Relaxed surfaces of Mo3Se4 (R-3)

Miller indices refer to the conventional cell with roughly a = 9.5 Å, c = 11.2 Å. A slab's termination, or an adsorbate's site, needn't be the most stable one. Unless it was free, the lattice is the bulk crystal's, which may come from another functional.

A (10-11) slab (12 Mo and 16 Se atoms), relaxed in PBEsol:
28
Lattice="6.6159 0 0 -0.1519 6.6141 0 0 0 26.1267" pbc="T T F"
Se 4.742 2.327 7.244
Se 1.259 1.277 7.841
Mo 2.588 3.384 7.991
Se 3.862 5.566 8.115
Se 0.565 4.675 8.807
Mo 3.436 1.257 9.185
Mo 4.885 3.573 9.439
Mo 1.227 2.498 10.045
Mo 2.664 4.838 10.278
Se 5.536 1.393 10.606
Se 2.268 0.523 11.367
Mo 3.546 2.696 11.618
Se 4.852 4.857 11.604
Se 1.295 3.796 12.187
Se 4.561 2.196 13.939
Se 1.004 1.136 14.523
Mo 2.31 3.297 14.509
Se 3.588 5.469 14.759
Se 0.321 4.6 15.52
Mo 3.192 1.154 15.849
Mo 4.63 3.495 16.081
Mo 0.972 2.419 16.687
Mo 2.42 4.736 16.941
Se 5.291 1.318 17.32
Se 1.995 0.426 18.011
Mo 3.268 2.608 18.136
Se 4.598 4.716 18.286
Se 1.114 3.666 18.883

A (3-1-21) slab (24 Mo and 32 Se atoms), relaxed in PBEsol:
56
Lattice="6.6159 0 0 0.4557 14.65 0 0 0 29.4712" pbc="T T F"
Se 2.572 7 7.288
Se 5.849 7.199 8.386
Mo 3.729 8.551 8.896
Mo 3.768 5.923 9.203
Se 1.65 9.869 9.372
Mo 1.541 7.334 9.666
Se 1.661 4.808 9.941
Se 2.864 12.993 10.23
Se 5.079 9.983 10.468
Mo 5.153 7.457 10.88
Se 5.127 4.913 11.028
Se 6.123 13.266 11.348
Mo 2.879 8.925 11.359
Mo 2.981 6.121 11.711
Mo 3.99 14.538 11.872
Se 0.856 7.469 12.122
Mo 4.094 11.824 12.091
Se 1.457 1.198 12.341
Mo 1.82 13.306 12.569
Se 1.889 10.797 12.865
Se 4.149 7.828 13.228
Se 2.489 4.157 13.302
Se 4.873 1.3 13.513
Mo 5.43 13.408 13.838
Se 5.41 10.858 13.993
Mo 2.664 0.198 14.318
Se 5.793 4.56 14.423
Mo 3.273 12.058 14.658
Mo 3.647 5.858 14.814
Se 1.127 13.356 15.048
Mo 3.8 3.069 15.153
Se 1.51 7.059 15.479
Mo 1.489 4.509 15.633
Se 1.591 1.967 15.958
Se 2.771 10.089 16.243
Se 4.431 13.76 16.169
Se 5.03 7.12 16.606
Mo 5.099 4.61 16.903
Se 5.007 2.069 17.131
Se 6.064 10.447 17.35
Mo 2.826 6.093 17.38
Mo 2.93 3.379 17.599
Mo 3.938 11.796 17.76
Se 0.797 4.651 18.123
Mo 4.041 8.992 18.112
Se 1.792 13.004 18.443
Mo 1.767 10.46 18.592
Se 1.841 7.934 19.003
Se 4.055 4.924 19.241
Se 5.259 13.109 19.531
Mo 5.379 10.583 19.805
Se 5.269 8.048 20.099
Mo 3.152 11.994 20.268
Mo 3.191 9.366 20.575
Se 1.071 10.718 21.085
Se 4.348 10.916 22.183

A (2-1-13) slab (24 Mo and 32 Se atoms), relaxed in PBEsol:
56
Lattice="6.6159 0 0 -0.1519 14.928 0 0 0 28.4331" pbc="T T F"
Se 4.598 13.623 7.183
Se 1.216 12.518 7.262
Mo 2.479 14.363 8.377
Mo 3.296 11.949 8.56
Se 3.88 1.338 9.443
Se 0.582 0.23 9.638
Mo 4.724 13.894 9.734
Se 5.426 11.422 9.839
Mo 1.114 12.66 9.815
Se 2.192 10.283 10.068
Se 1.11 3.548 10.241
Se 4.582 4.745 10.186
Mo 2.516 14.677 11.069
Mo 2.428 5.375 11.34
Mo 3.367 12.129 11.317
Mo 3.276 2.923 11.433
Se 1.156 12.877 12.318
Se 4.704 14.063 12.252
Se 3.69 7.276 12.42
Se 0.394 6.154 12.628
Mo 4.712 4.894 12.703
Se 5.378 2.423 12.766
Mo 1.069 3.653 12.76
Se 2.125 1.299 13.067
Se 0.874 9.416 13.227
Se 4.423 10.649 13.168
Mo 2.48 5.645 14.025
Mo 2.173 11.368 14.177
Mo 3.38 3.147 14.256
Mo 3.072 8.87 14.408
Se 4.679 5.099 15.206
Se 1.129 3.866 15.265
Se 3.428 13.215 15.366
Mo 0.84 9.621 15.73
Mo 4.483 10.862 15.673
Se 0.175 12.092 15.667
Se 5.159 8.36 15.805
Se 1.862 7.239 16.013
Se 4.397 1.638 16.115
Se 0.849 0.451 16.181
Mo 2.277 11.592 17
Mo 2.185 2.386 17.116
Mo 3.125 9.139 17.093
Mo 2.885 14.766 17.364
Se 0.971 9.77 18.247
Se 4.443 10.967 18.192
Se 3.36 4.232 18.365
Mo 4.438 1.855 18.619
Se 0.127 3.093 18.594
Mo 0.828 0.62 18.699
Se 4.97 14.285 18.795
Se 1.672 13.177 18.991
Mo 2.257 2.565 19.873
Mo 3.074 0.152 20.056
Se 4.336 1.997 21.171
Se 0.954 0.891 21.25

A (21-31) slab (24 Mo and 32 Se atoms), relaxed in PBEsol:
56
Lattice="6.6159 0 0 -0.4557 14.65 0 0 0 28.7232" pbc="T T F"
Se 4.075 0.058 7.341
Se 4.566 11.346 8.026
Mo 2.447 12.65 8.154
Se 0.358 14.152 8.309
Se 1.08 10.731 8.97
Mo 4.673 13.475 9.395
Mo 2.924 0.249 9.564
Mo 3.243 11.27 10.236
Se 3.831 8.736 10.27
Mo 1.062 12.799 10.428
Se 5.003 1 10.734
Se 4.683 5.41 10.97
Mo 2.551 6.75 11.156
Se 0.524 8.27 11.295
Se 5.358 12.05 11.406
Se 1.573 0.35 11.704
Mo 3.348 13.649 11.715
Se 1.257 4.75 11.92
Mo 4.833 7.537 12.34
Mo 2.63 9.07 12.524
Se 2.067 11.621 12.496
Mo 3.407 5.288 13.177
Se 3.916 2.81 13.313
Mo 1.187 6.852 13.349
Se 4.808 9.687 13.68
Se 4.428 14.216 14.019
Mo 2.62 0.789 14.061
Se 5.511 6.08 14.338
Se 0.649 2.457 14.385
Mo 3.541 7.749 14.662
Se 1.277 8.972 14.704
Se 0.897 13.5 15.043
Mo 4.973 1.685 15.375
Se 2.245 5.728 15.41
Mo 2.753 3.25 15.546
Se 3.637 11.566 16.228
Mo 3.074 14.117 16.199
Mo 1.327 1.001 16.383
Se 4.903 3.788 16.803
Se 4.587 8.188 17.019
Mo 2.357 9.538 17.009
Se 0.347 11.137 17.317
Se 5.636 0.267 17.428
Mo 3.609 1.788 17.567
Se 1.477 3.127 17.753
Se 1.157 7.537 17.989
Mo 4.642 10.388 18.295
Mo 2.461 11.917 18.487
Se 1.873 14.451 18.453
Mo 3.236 8.289 19.159
Mo 1.031 9.712 19.328
Se 4.624 12.457 19.753
Se 5.346 9.035 20.414
Mo 3.257 10.538 20.57
Se 1.139 11.842 20.697
Se 2.085 8.479 21.382

A (11-23) slab (24 Mo and 32 Se atoms), relaxed in PBEsol:
56
Lattice="6.6159 0 0 0.1519 14.928 0 0 0 28.3779" pbc="T T F"
Se 1.601 14.428 7.348
Se 4.836 0.462 7.946
Mo 3.697 13.207 8.043
Se 2.581 10.97 8.248
Se 5.834 12.039 8.742
Mo 2.713 0.328 9.325
Mo 1.532 12.998 9.478
Mo 5.12 14.061 10.144
Se 1.413 8.378 10.168
Mo 3.784 11.712 10.344
Se 0.673 0.183 10.83
Se 4.836 9.347 10.761
Mo 3.496 7.197 10.903
Se 2.395 4.939 11.178
Se 3.958 1.225 11.3
Se 5.643 6.043 11.574
Se 1.594 11.701 11.646
Mo 2.92 13.897 11.69
Mo 2.65 9.33 12.152
Mo 1.334 7.002 12.304
Se 5.08 12.682 12.282
Mo 4.963 8.092 12.989
Se 1.201 2.45 13.24
Mo 3.646 5.759 13.209
Mo 3.376 1.309 13.817
Se 0.651 9.02 13.756
Se 4.735 3.5 13.904
Se 3.937 10.156 14.147
Se 2.375 13.977 14.231
Se 1.425 5.704 14.474
Se 5.509 0.184 14.622
Mo 2.784 7.896 14.561
Se 4.959 6.754 15.138
Mo 2.514 3.446 15.168
Mo 1.197 1.113 15.389
Mo 4.826 2.203 16.074
Se 1.232 11.451 16.096
Mo 3.662 14.803 16.226
Mo 3.392 10.235 16.688
Se 4.718 12.432 16.731
Se 0.517 3.161 16.804
Se 2.202 7.98 17.078
Se 3.765 4.266 17.2
Mo 2.664 2.008 17.474
Se 5.487 9.022 17.547
Se 1.476 14.786 17.617
Mo 2.528 12.421 18.034
Se 4.747 0.827 18.21
Mo 1.192 10.072 18.234
Mo 4.78 11.135 18.9
Mo 3.447 8.876 19.053
Se 0.478 12.094 19.636
Se 3.731 13.162 20.129
Mo 2.615 10.926 20.335
Se 1.324 8.743 20.431
Se 4.711 9.705 21.03
